Relaxed point defects in Ta6S (P-1)

Each is one defect in a periodic cell, named by the atoms that it adds and removes. Nearby atoms may have rearranged, and its site needn't be the most stable one. Unless it was free, the lattice is the bulk crystal's, which may come from another functional.

One interstitial He atom (HeS8Ta48), relaxed in r2SCAN with the lattice free:
57
Lattice="6.3629 3.5975 -6.5251 6.9979 3.4975 6.5768 -5.583 -14.2207 -0.026" pbc="T T T"
Ta 2.087 -8.12 -5.678
Ta 4.869 -1.011 -5.661
Ta 2.257 -5.104 -4.579
Ta 4.995 2.037 -4.511
Ta 4.887 -3.398 -3.889
Ta 7.704 3.709 -3.861
S 3.506 -7.188 -3.845
S 6.264 -0.055 -3.83
S -0.153 -10.573 -2.736
S 2.544 -3.535 -2.742
Ta 3.979 -0.169 -2.687
Ta 1.313 -7.454 -2.625
Ta -1.538 -8.699 -1.964
Ta 3.889 -5.57 -2.046
Ta 6.671 1.54 -2.015
Ta 3.805 -8.731 -1.908
Ta 1.236 -1.593 -1.945
Ta 6.519 -1.612 -1.928
Ta -1.591 -11.713 -1.031
Ta 1.154 -4.612 -0.988
Ta 6.461 -4.618 -1.014
Ta 9.248 2.492 -0.965
Ta 1.251 -9.688 -0.887
Ta 3.982 -2.552 -0.938
Ta -0.134 -7.148 -0.023
Ta 2.515 -7.149 -0.004
Ta 5.153 -7.119 0.007
Ta 0.016 -0.006 -0.012
Ta 2.651 -0.023 -0.019
Ta 5.287 -0.021 -0.011
Ta 7.928 -0.032 0.019
Ta 3.743 -4.607 0.832
Ta 6.555 -2.561 0.901
Ta 6.587 2.497 0.916
Ta -1.443 -9.656 0.952
Ta 1.325 -2.537 0.974
Ta 9.423 4.564 1.021
Ta 1.255 -5.559 1.907
Ta 6.539 -5.534 1.929
Ta 4.058 1.544 1.919
Ta 1.124 -8.7 2.016
Ta 3.903 -1.583 2.016
Ta 9.356 1.542 1.951
Ta 3.813 -6.973 2.661
S 5.054 -3.711 2.679
Ta 6.612 0.16 2.689
S 7.999 3.454 2.732
He 7.098 -2.743 3.173
S 1.535 -7.094 3.813
S 4.344 0.007 3.836
Ta 0.113 -10.853 3.867
Ta 2.838 -3.783 3.863
Ta 2.816 -9.167 4.51
Ta 5.53 -2.076 4.572
Ta 2.935 -6.154 5.645
Ta 5.727 0.961 5.682
Ta 4.209 -3.629 6.54

One interstitial H atom (HS10Ta60), relaxed in r2SCAN with the lattice free:
71
Lattice="-8.0438 -7.1229 -0.0258 -8.8197 3.5235 6.5183 -9.4355 3.6164 -6.5557" pbc="T T T"
Ta -16.192 -0.977 -5.691
Ta -13.374 1.094 -5.587
Ta -18.707 -1.922 -4.664
Ta -13.446 -1.929 -4.648
Ta -10.807 2.049 -4.541
Ta -16.165 -3.365 -3.908
S -14.791 -0.025 -3.864
S -9.532 -0.028 -3.851
Ta -13.367 3.77 -3.895
H -17.842 1.886 -3.019
S -13.2 -3.48 -2.749
Ta -17.068 -0.163 -2.719
Ta -11.817 -0.137 -2.703
Ta -6.563 -0.142 -2.688
S -15.631 3.674 -2.744
S -10.408 3.652 -2.737
Ta -11.923 -5.55 -2.059
Ta -19.671 1.578 -2.072
Ta -14.382 1.579 -2.06
Ta -19.797 -1.565 -1.977
Ta -14.537 -1.571 -1.962
Ta -9.135 1.574 -2.045
Ta -9.278 -1.578 -1.949
Ta -9.352 -4.595 -1.019
Ta -17.071 2.54 -1.033
Ta -11.822 2.537 -1.008
Ta -6.571 2.53 -1
Ta -17.051 -2.525 -0.937
Ta -11.796 -2.526 -0.927
Ta -6.534 -2.531 -0.906
Ta -14.259 4.608 -0.907
Ta -23.663 0.013 -0.058
Ta -21.035 0.016 -0.052
Ta -18.404 0.008 -0.04
Ta -15.774 0.013 -0.045
Ta -13.143 0.008 -0.035
Ta -10.515 0.005 -0.027
Ta -7.885 0.004 -0.018
Ta -5.254 -0.001 -0.011
Ta -2.624 0.005 -0.011
Ta -12.026 -4.59 0.844
Ta -19.754 2.55 0.838
Ta -19.717 -2.514 0.935
Ta -14.463 -2.519 0.942
Ta -9.215 -2.534 0.933
Ta -14.49 2.543 0.858
Ta -9.238 2.542 0.863
Ta -16.936 4.61 0.941
Ta -17.007 1.595 1.875
Ta -11.75 1.588 1.893
Ta -6.491 1.585 1.908
Ta -17.151 -1.559 1.976
Ta -11.896 -1.563 1.988
Ta -6.623 -1.56 2.011
Ta -14.369 5.567 1.992
Ta -19.727 0.158 2.622
Ta -14.467 0.153 2.633
S -15.884 -3.638 2.667
S -10.631 -3.644 2.671
Ta -9.226 0.179 2.65
S -13.089 3.497 2.683
Ta -12.906 -3.748 3.827
S -16.75 0.046 3.778
S -11.502 0.041 3.797
Ta -10.124 3.381 3.837
Ta -15.478 -2.033 4.469
Ta -12.843 1.946 4.581
Ta -7.577 1.938 4.594
Ta -12.917 -1.074 5.521
Ta -10.1 0.999 5.625
Ta -16.858 -3.599 6.488

One interstitial C atom (CS10Ta60), relaxed in r2SCAN with the lattice free:
71
Lattice="-8.0875 -7.1111 -0.0283 -8.8548 3.5058 6.4926 -9.4941 3.6159 -6.5672" pbc="T T T"
Ta -16.293 -0.977 -5.704
Ta -13.455 1.091 -5.591
Ta -18.833 -1.923 -4.714
Ta -13.546 -1.936 -4.667
Ta -10.881 2.055 -4.568
Ta -16.293 -3.347 -3.943
S -14.886 -0.033 -3.887
S -9.625 -0.036 -3.878
Ta -13.463 3.763 -3.927
S -13.26 -3.486 -2.767
S -15.757 3.648 -2.781
S -10.469 3.653 -2.751
Ta -6.649 -0.159 -2.689
Ta -17.18 -0.148 -2.742
Ta -11.895 -0.144 -2.732
Ta -12.002 -5.594 -2.138
Ta -19.762 1.56 -2.1
Ta -14.472 1.571 -2.104
Ta -9.202 1.571 -2.07
Ta -19.898 -1.573 -1.983
Ta -14.622 -1.581 -1.989
Ta -9.335 -1.585 -1.969
Ta -9.39 -4.578 -1.161
Ta -17.189 2.524 -1.078
Ta -11.894 2.533 -1.021
Ta -6.626 2.509 -1.025
Ta -14.35 4.592 -0.965
Ta -17.134 -2.53 -0.944
Ta -11.869 -2.515 -0.944
Ta -6.539 -2.518 -0.867
Ta -23.793 0.005 -0.102
Ta -21.139 -0.014 -0.066
Ta -18.497 -0.006 -0.08
Ta -15.858 0.006 -0.089
Ta -13.213 0.004 -0.076
Ta -10.575 0 -0.051
Ta -7.936 -0.005 -0.026
Ta -5.291 -0.007 -0.013
Ta -2.652 0.005 -0.021
Ta -12.103 -4.581 0.814
Ta -19.882 2.53 0.784
Ta -14.611 2.517 0.766
Ta -9.281 2.514 0.842
Ta -14.523 -2.51 0.923
Ta -9.255 -2.534 0.919
Ta -17.056 4.597 0.897
Ta -11.759 4.577 1.059
Ta -17.124 1.569 1.833
Ta -11.815 1.584 1.868
Ta -6.527 1.58 1.887
Ta -11.947 -1.572 1.968
Ta -6.677 -1.572 2.002
Ta -17.235 -1.518 2.008
Ta -14.508 5.536 1.965
S -10.68 -3.654 2.649
S -15.977 -3.626 2.637
Ta -19.812 0.143 2.625
Ta -9.254 0.143 2.631
Ta -14.5 0.158 2.587
S -13.317 3.373 2.625
C -19.046 -1.803 3.181
Ta -12.944 -3.765 3.813
S -11.524 0.035 3.776
S -16.687 0.132 3.766
Ta -10.192 3.362 3.767
Ta -15.496 -2.031 4.426
Ta -12.88 1.935 4.559
Ta -7.604 1.935 4.566
Ta -12.948 -1.092 5.495
Ta -10.122 0.975 5.607
Ta -16.953 -3.592 6.429

One interstitial N atom (NS10Ta60), relaxed in r2SCAN with the lattice free:
71
Lattice="-8.0739 -7.1111 -0.0267 -8.8456 3.5106 6.5028 -9.4748 3.6136 -6.5609" pbc="T T T"
Ta -16.229 -0.974 -5.691
Ta -13.4 1.107 -5.583
Ta -18.757 -1.903 -4.659
Ta -13.487 -1.916 -4.647
Ta -10.825 2.045 -4.537
Ta -16.21 -3.35 -3.902
S -14.835 -0.01 -3.865
Ta -13.375 3.768 -3.918
S -9.554 -0.033 -3.849
N -17.909 1.816 -3.318
Ta -17.151 -0.089 -2.759
S -13.224 -3.461 -2.747
Ta -11.828 -0.146 -2.696
Ta -6.568 -0.142 -2.685
S -15.577 3.72 -2.729
S -10.415 3.651 -2.731
Ta -11.942 -5.538 -2.07
Ta -19.714 1.548 -2.116
Ta -14.372 1.588 -2.074
Ta -14.567 -1.559 -1.968
Ta -19.823 -1.541 -1.973
Ta -9.153 1.567 -2.038
Ta -9.285 -1.575 -1.923
Ta -17.11 2.551 -1.098
Ta -9.368 -4.576 -0.999
Ta -11.832 2.534 -1.009
Ta -6.579 2.527 -1.014
Ta -17.081 -2.517 -0.93
Ta -11.816 -2.521 -0.927
Ta -6.527 -2.524 -0.891
Ta -14.269 4.61 -0.885
Ta -26.369 0.016 -0.08
Ta -23.737 0.01 -0.058
Ta -18.455 0.022 -0.054
Ta -15.817 0.022 -0.068
Ta -21.093 0.011 -0.049
Ta -13.172 0.009 -0.038
Ta -10.527 -0.003 -0.007
Ta -7.889 -0.003 -0.021
Ta -5.251 0.008 -0.027
Ta -2.607 0.009 -0.017
Ta -12.075 -4.591 0.81
Ta -19.817 2.543 0.816
Ta -19.765 -2.508 0.939
Ta -14.512 -2.515 0.933
Ta -14.528 2.54 0.852
Ta -9.263 2.535 0.855
Ta -16.976 4.595 0.924
Ta -9.234 -2.532 1.022
Ta -17.058 1.594 1.847
Ta -11.777 1.578 1.892
Ta -6.52 1.56 1.898
Ta -11.971 -1.569 1.999
Ta -17.191 -1.549 1.962
Ta -6.63 -1.529 2.04
Ta -14.401 5.557 1.994
Ta -19.776 0.161 2.609
Ta -14.516 0.165 2.62
S -10.767 -3.701 2.654
S -15.929 -3.632 2.656
Ta -9.193 0.108 2.683
S -13.12 3.48 2.671
Ta -12.968 -3.749 3.842
S -11.508 0.029 3.789
S -16.79 0.052 3.773
Ta -10.133 3.369 3.826
Ta -15.518 -2.026 4.462
Ta -12.857 1.935 4.572
Ta -7.587 1.922 4.583
Ta -12.944 -1.088 5.507
Ta -10.115 0.993 5.615

One interstitial F atom (FS10Ta60), relaxed in r2SCAN with the lattice free:
71
Lattice="-8.0513 -7.1146 -0.0148 -8.84 3.5223 6.5482 -9.4424 3.6203 -6.5684" pbc="T T T"
Ta -9.443 3.607 -6.556
Ta -16.201 -0.973 -5.687
Ta -13.389 1.092 -5.579
Ta -18.717 -1.902 -4.638
Ta -13.474 -1.943 -4.63
Ta -10.827 2.047 -4.529
Ta -16.193 -3.361 -3.884
Ta -13.378 3.768 -3.885
S -14.792 -0.037 -3.843
S -9.548 -0.029 -3.821
F -17.845 1.916 -3.067
S -13.228 -3.493 -2.725
Ta -17.034 -0.215 -2.653
Ta -6.566 -0.152 -2.675
Ta -11.849 -0.142 -2.682
S -15.653 3.617 -2.698
S -10.44 3.649 -2.725
Ta -11.945 -5.551 -2.024
Ta -14.388 1.567 -2.027
Ta -9.163 1.572 -2.025
Ta -14.556 -1.589 -1.927
Ta -9.305 -1.597 -1.94
Ta -19.82 -1.54 -1.948
Ta -19.781 1.563 -1.949
Ta -9.365 -4.608 -1.026
Ta -11.853 2.545 -0.994
Ta -6.593 2.513 -0.979
Ta -17.079 -2.54 -0.904
Ta -11.829 -2.541 -0.897
Ta -6.54 -2.534 -0.905
Ta -17.079 2.539 -0.858
Ta -14.281 4.592 -0.884
Ta -23.711 -0.002 -0.012
Ta -21.075 -0.009 0.006
Ta -18.43 -0.003 0.018
Ta -15.788 -0.007 0.005
Ta -13.168 -0.004 -0.001
Ta -10.55 0.01 -0.02
Ta -7.908 -0.008 -0.013
Ta -5.263 0.002 0.003
Ta -2.625 0.003 0.011
Ta -9.249 -2.557 0.839
Ta -12.049 -4.587 0.902
Ta -19.795 2.531 0.902
Ta -14.508 2.539 0.897
Ta -9.257 2.541 0.89
Ta -19.742 -2.515 0.979
Ta -14.477 -2.547 0.994
Ta -16.966 4.611 1.013
Ta -6.516 1.54 1.944
Ta -17.026 1.595 1.927
Ta -11.784 1.591 1.918
Ta -17.166 -1.574 2.02
Ta -11.925 -1.569 2.019
Ta -6.585 -1.575 1.96
Ta -14.396 5.55 2.032
Ta -9.318 0.223 2.617
S -15.902 -3.656 2.719
S -10.623 -3.595 2.701
Ta -19.772 0.145 2.678
Ta -14.478 0.14 2.678
S -13.107 3.494 2.727
S -16.775 0.03 3.812
S -11.546 0.04 3.838
Ta -12.939 -3.744 3.887
Ta -10.15 3.365 3.877
Ta -15.505 -2.053 4.521
Ta -12.862 1.945 4.63
Ta -7.614 1.898 4.631
Ta -12.947 -1.088 5.581
Ta -10.14 0.98 5.69

One interstitial O atom (OS10Ta60), relaxed in r2SCAN with the lattice free:
71
Lattice="-8.0557 -7.1175 -0.0213 -8.8309 3.5143 6.5327 -9.441 3.6083 -6.5625" pbc="T T T"
Ta -16.2 -0.975 -5.689
Ta -13.377 1.085 -5.594
Ta -18.729 -1.921 -4.659
Ta -13.457 -1.941 -4.652
Ta -10.818 2.04 -4.553
Ta -16.191 -3.371 -3.912
S -14.793 -0.028 -3.871
S -9.546 -0.036 -3.856
Ta -13.401 3.756 -3.901
S -13.209 -3.491 -2.751
S -15.695 3.639 -2.753
Ta -11.837 -0.15 -2.712
Ta -6.605 -0.162 -2.68
Ta -17.091 -0.141 -2.721
S -10.43 3.634 -2.745
Ta -19.689 1.571 -2.064
Ta -14.412 1.57 -2.071
Ta -11.938 -5.562 -2.038
Ta -19.827 -1.588 -1.959
Ta -14.551 -1.581 -1.97
Ta -9.31 -1.595 -1.957
Ta -9.149 1.566 -2.048
Ta -17.116 2.527 -1.032
Ta -11.848 2.513 -1.024
Ta -6.577 2.51 -1.007
Ta -9.333 -4.549 -0.891
Ta -17.064 -2.529 -0.941
Ta -11.82 -2.538 -0.917
Ta -6.523 -2.526 -0.905
Ta -14.292 4.586 -0.928
Ta -23.694 0.004 -0.053
Ta -18.423 -0.002 -0.066
Ta -15.79 0.01 -0.059
Ta -21.06 -0.004 -0.036
Ta -13.158 0.003 -0.041
Ta -10.531 -0.001 -0.026
Ta -7.905 -0.009 -0.014
Ta -5.264 -0.005 -0.01
Ta -2.625 0.012 -0.006
Ta -18.264 7.12 -0.033
Ta -19.781 2.534 0.844
Ta -14.538 2.522 0.824
Ta -12.046 -4.587 0.864
Ta -19.748 -2.54 0.918
Ta -14.476 -2.52 0.94
Ta -9.232 2.522 0.855
Ta -16.967 4.586 0.947
Ta -9.216 -2.516 0.996
Ta -17.136 -1.552 1.946
Ta -17.051 1.547 1.889
Ta -11.766 1.596 1.902
Ta -6.508 1.574 1.906
Ta -11.92 -1.563 2.002
Ta -6.637 -1.569 2.004
Ta -14.433 5.546 1.999
Ta -19.734 0.096 2.63
Ta -14.482 0.134 2.626
S -15.89 -3.633 2.675
S -10.649 -3.642 2.703
Ta -9.226 0.153 2.657
S -13.219 3.458 2.659
O -19.05 -1.907 2.979
Ta -12.935 -3.755 3.841
S -16.761 0.018 3.818
S -11.512 0.04 3.804
Ta -10.139 3.406 3.835
Ta -15.493 -2.033 4.487
Ta -7.598 1.933 4.599
Ta -12.834 1.967 4.591
Ta -12.932 -1.073 5.527
Ta -10.104 0.982 5.635

One interstitial B atom (BS10Ta60), relaxed in r2SCAN with the lattice free:
71
Lattice="-8.0923 -7.1174 -0.0238 -8.8592 3.5038 6.4979 -9.4953 3.618 -6.5699" pbc="T T T"
Ta -16.271 -0.99 -5.697
Ta -13.419 1.1 -5.593
Ta -18.809 -1.925 -4.672
Ta -13.512 -1.921 -4.648
Ta -10.844 2.042 -4.546
Ta -16.242 -3.369 -3.908
S -14.882 -0.018 -3.875
S -9.579 -0.043 -3.865
Ta -13.395 3.768 -3.918
B -17.947 1.806 -3.328
S -13.253 -3.475 -2.753
Ta -17.165 -0.196 -2.758
S -15.596 3.742 -2.75
Ta -6.584 -0.151 -2.685
Ta -11.841 -0.147 -2.695
S -10.42 3.649 -2.736
Ta -11.967 -5.549 -2.071
Ta -19.796 1.513 -2.138
Ta -14.408 1.575 -2.078
Ta -19.884 -1.583 -1.975
Ta -14.589 -1.569 -1.968
Ta -9.164 1.555 -2.045
Ta -9.304 -1.577 -1.932
Ta -17.149 2.543 -1.176
Ta -9.386 -4.591 -0.991
Ta -11.848 2.517 -1.017
Ta -6.591 2.522 -1.022
Ta -17.114 -2.534 -0.925
Ta -11.848 -2.524 -0.939
Ta -6.541 -2.538 -0.888
Ta -14.296 4.594 -0.886
Ta -26.423 0 -0.091
Ta -23.782 -0.003 -0.067
Ta -21.14 -0.012 -0.051
Ta -18.5 0.003 -0.064
Ta -15.855 0.014 -0.073
Ta -13.2 -0.003 -0.043
Ta -10.544 -0.019 -0.013
Ta -7.899 -0.008 -0.023
Ta -5.259 0.007 -0.036
Ta -2.617 -0.002 -0.019
Ta -12.104 -4.599 0.799
Ta -19.858 2.533 0.802
Ta -9.285 2.529 0.838
Ta -19.808 -2.527 0.935
Ta -14.551 -2.522 0.93
Ta -14.552 2.519 0.853
Ta -17.013 4.585 0.905
Ta -9.25 -2.548 1.089
Ta -17.095 1.572 1.846
Ta -11.81 1.564 1.881
Ta -6.515 1.577 1.888
Ta -17.235 -1.56 1.959
Ta -11.991 -1.581 1.991
Ta -14.433 5.544 1.985
Ta -6.603 -1.518 2.052
S -15.979 -3.654 2.65
Ta -19.815 0.146 2.599
Ta -14.558 0.142 2.609
S -10.803 -3.747 2.664
Ta -9.234 0.191 2.672
S -13.147 3.47 2.666
Ta -13.004 -3.773 3.831
S -16.82 0.038 3.779
S -11.517 0.013 3.789
Ta -10.157 3.364 3.822
Ta -15.555 -2.047 4.459
Ta -12.887 1.916 4.562
Ta -7.59 1.92 4.585
Ta -12.98 -1.106 5.506
Ta -10.129 0.985 5.611

One interstitial Li atom (LiS10Ta60), relaxed in r2SCAN with the lattice free:
71
Lattice="-8.047 -7.1255 0.0024 -8.8604 3.5403 6.5669 -9.4315 3.6359 -6.5419" pbc="T T T"
Ta -9.435 3.62 -6.531
Ta -16.194 -0.982 -5.662
Ta -13.342 1.067 -5.579
Ta -18.717 -1.914 -4.593
Ta -13.453 -1.942 -4.6
Ta -10.825 2.054 -4.499
Ta -16.185 -3.391 -3.851
S -14.806 -0.057 -3.821
S -9.549 -0.029 -3.786
Ta -13.378 3.748 -3.838
Li -17.564 2.148 -3.052
S -13.199 -3.482 -2.692
Ta -17.07 -0.276 -2.665
Ta -6.564 -0.125 -2.656
S -15.754 3.581 -2.686
S -10.452 3.652 -2.694
Ta -11.842 -0.145 -2.644
Ta -11.932 -5.545 -1.993
Ta -14.45 1.561 -1.99
Ta -9.172 1.581 -1.991
Ta -19.86 -1.561 -1.905
Ta -14.548 -1.592 -1.89
Ta -9.304 -1.584 -1.891
Ta -19.773 1.598 -1.936
Ta -9.36 -4.601 -0.951
Ta -11.884 2.544 -0.969
Ta -6.585 2.538 -0.966
Ta -17.088 -2.534 -0.869
Ta -11.817 -2.54 -0.85
Ta -6.545 -2.536 -0.914
Ta -14.33 4.596 -0.875
Ta -17.09 2.582 -0.725
Ta -23.713 0.017 0.036
Ta -21.079 0.005 0.045
Ta -18.442 0.015 0.031
Ta -15.807 -0.001 0.046
Ta -13.183 -0.003 0.024
Ta -10.552 0.009 0.018
Ta -7.9 0.021 0.017
Ta -5.25 0.027 -0.01
Ta -2.626 -0.004 0.018
Ta -12.023 -4.585 0.948
Ta -19.796 2.546 0.949
Ta -14.513 2.55 0.943
Ta -9.269 2.565 0.901
Ta -19.758 -2.508 1.009
Ta -14.493 -2.539 1.018
Ta -9.184 -2.517 1.022
Ta -16.982 4.653 1.083
Ta -6.454 -1.599 1.876
Ta -11.835 1.609 1.928
Ta -17.184 -1.562 2.047
Ta -17.04 1.603 1.998
Ta -6.486 1.559 1.969
Ta -11.941 -1.564 2.056
Ta -14.396 5.585 2.064
Ta -9.37 0.369 2.645
S -15.914 -3.655 2.748
Ta -14.515 0.14 2.706
Ta -19.759 0.153 2.725
S -10.616 -3.608 2.756
S -13.11 3.535 2.759
Ta -12.964 -3.751 3.906
S -16.83 0.025 3.866
S -11.551 0.055 3.858
Ta -10.175 3.416 3.897
Ta -15.533 -2.047 4.549
Ta -12.886 1.96 4.64
Ta -7.636 1.914 4.651
Ta -12.968 -1.09 5.596
Ta -10.157 0.995 5.707

One interstitial P atom (PS10Ta60), relaxed in r2SCAN with the lattice free:
71
Lattice="-8.1059 -7.116 -0.0199 -8.8918 3.5188 6.5189 -9.523 3.6345 -6.5822" pbc="T T T"
Ta -16.333 -0.961 -5.697
Ta -13.489 1.109 -5.595
Ta -18.887 -1.903 -4.704
Ta -13.606 -1.91 -4.688
Ta -10.903 2.067 -4.568
Ta -16.334 -3.334 -3.938
S -14.922 -0.005 -3.885
S -9.65 -0.036 -3.876
Ta -13.513 3.784 -3.93
S -13.337 -3.46 -2.765
S -15.818 3.66 -2.783
S -10.494 3.673 -2.758
Ta -6.688 -0.158 -2.692
Ta -17.226 -0.129 -2.738
Ta -11.926 -0.114 -2.724
Ta -19.836 1.588 -2.1
Ta -14.524 1.596 -2.1
Ta -9.233 1.573 -2.069
Ta -19.959 -1.558 -1.984
Ta -14.668 -1.556 -1.985
Ta -9.36 -1.589 -1.96
Ta -4.086 1.521 -2.018
Ta -17.251 2.546 -1.073
Ta -9.395 -4.55 -1.033
Ta -11.933 2.538 -1.044
Ta -6.675 2.52 -1.003
Ta -14.406 4.616 -0.971
Ta -17.186 -2.51 -0.94
Ta -11.923 -2.496 -0.924
Ta -6.55 -2.528 -0.866
Ta -23.869 0.029 -0.084
Ta -21.215 0.022 -0.073
Ta -18.555 0.027 -0.086
Ta -15.901 0.047 -0.094
Ta -13.251 0.03 -0.067
Ta -10.608 0.01 -0.043
Ta -7.966 -0.009 -0.019
Ta -5.315 -0.027 0.008
Ta -2.662 -0.006 0
Ta -12.137 -4.586 0.834
Ta -14.667 2.548 0.78
Ta -9.294 2.516 0.839
Ta -19.946 2.576 0.794
Ta -14.542 -2.5 0.918
Ta -17.109 4.61 0.922
Ta -11.822 4.57 0.947
Ta -9.284 -2.517 0.958
Ta -17.174 1.588 1.847
Ta -17.131 -1.5 1.932
Ta -11.857 1.61 1.875
Ta -6.549 1.577 1.9
Ta -11.984 -1.552 1.983
Ta -6.692 -1.576 2.014
Ta -14.567 5.563 1.965
Ta -9.291 0.134 2.638
Ta -14.528 0.178 2.606
Ta -19.98 0.335 2.611
S -13.372 3.408 2.638
S -10.723 -3.653 2.673
S -15.986 -3.636 2.66
P -19.107 -1.788 3.207
Ta -12.989 -3.761 3.832
S -16.736 0.131 3.795
S -11.567 0.057 3.79
Ta -10.129 3.204 3.822
Ta -15.542 -2.023 4.469
Ta -7.611 1.931 4.603
Ta -12.935 1.951 4.586
Ta -12.999 -1.071 5.511
Ta -10.162 0.963 5.639
Ta -8.893 3.517 6.506

One interstitial Zn atom (S10Ta60Zn), relaxed in r2SCAN with the lattice free:
71
Lattice="-8.0479 -7.1236 0.2782 -9.1433 3.5963 7.0117 -9.1514 3.5811 -6.1659" pbc="T T T"
Ta -12.963 1.07 -5.11
Ta -15.805 -0.982 -4.965
Ta -10.393 2.013 -4.187
Ta -13.058 -1.954 -4.041
Ta -18.315 -1.949 -3.78
S -8.988 0.111 -3.486
Ta -15.698 -3.662 -3.281
S -14.331 0.106 -3.261
Ta -12.936 3.467 -3.305
Ta -6.631 0.372 -2.454
S -10.589 3.546 -2.26
S -13.325 -3.605 -2.233
Ta -11.983 0.232 -2.198
S -15.86 3.567 -2.07
Ta -17.217 0.204 -1.98
Ta -9.398 -1.51 -1.678
Ta -9.208 1.649 -1.553
Ta -14.596 -1.52 -1.456
Ta -11.962 -5.474 -1.376
Ta -14.489 1.65 -1.341
Ta -19.875 -1.499 -1.228
Ta -19.734 1.658 -1.109
Ta -6.631 -2.505 -0.761
Ta -9.422 -4.543 -0.485
Ta -11.872 -2.48 -0.511
Ta -11.914 2.577 -0.39
Ta -14.375 4.703 -0.4
Ta -14.692 -4.506 -0.322
Ta -17.142 -2.466 -0.322
Ta -17.176 2.588 -0.18
Ta -2.582 0.064 0.173
Ta -7.865 0.047 0.298
Ta -5.223 0.04 0.272
Ta -10.498 0.054 0.407
Ta -13.14 0.031 0.519
Ta -15.791 0.021 0.619
Ta -18.426 0.042 0.753
Ta -21.054 0.076 0.844
Ta -23.682 0.105 0.961
Ta -9.122 -2.489 1.26
Ta -14.441 2.57 1.447
Ta -9.151 2.589 1.376
Ta -11.923 -4.555 1.483
Ta -14.363 -2.518 1.451
Ta -16.888 4.668 1.582
Ta -19.657 -2.476 1.653
Ta -19.69 2.589 1.84
Ta -6.554 -1.559 2.167
Ta -6.424 1.61 2.289
Ta -11.772 -1.548 2.396
Ta -11.605 1.587 2.491
Ta -17.082 -1.524 2.626
Ta -17.041 1.562 2.727
Ta -22.404 -1.478 2.776
Ta -9.056 -0.113 3.044
S -10.423 -3.464 3.142
Ta -14.255 -0.272 3.25
S -15.705 -3.441 3.343
Zn -12.976 3.699 3.34
Ta -19.688 -0.143 3.503
S -14.933 1.892 3.828
Ta -13.346 -3.373 4.397
S -11.935 0.005 4.351
Ta -10.535 3.707 4.424
S -17.388 -0.044 4.599
Ta -7.959 2.066 4.88
Ta -15.855 -1.889 5.277
Ta -13.06 2.057 5.323
Ta -10.423 1.091 6.073
Ta -13.259 -0.967 6.251
Ta -17.144 -3.486 7.285
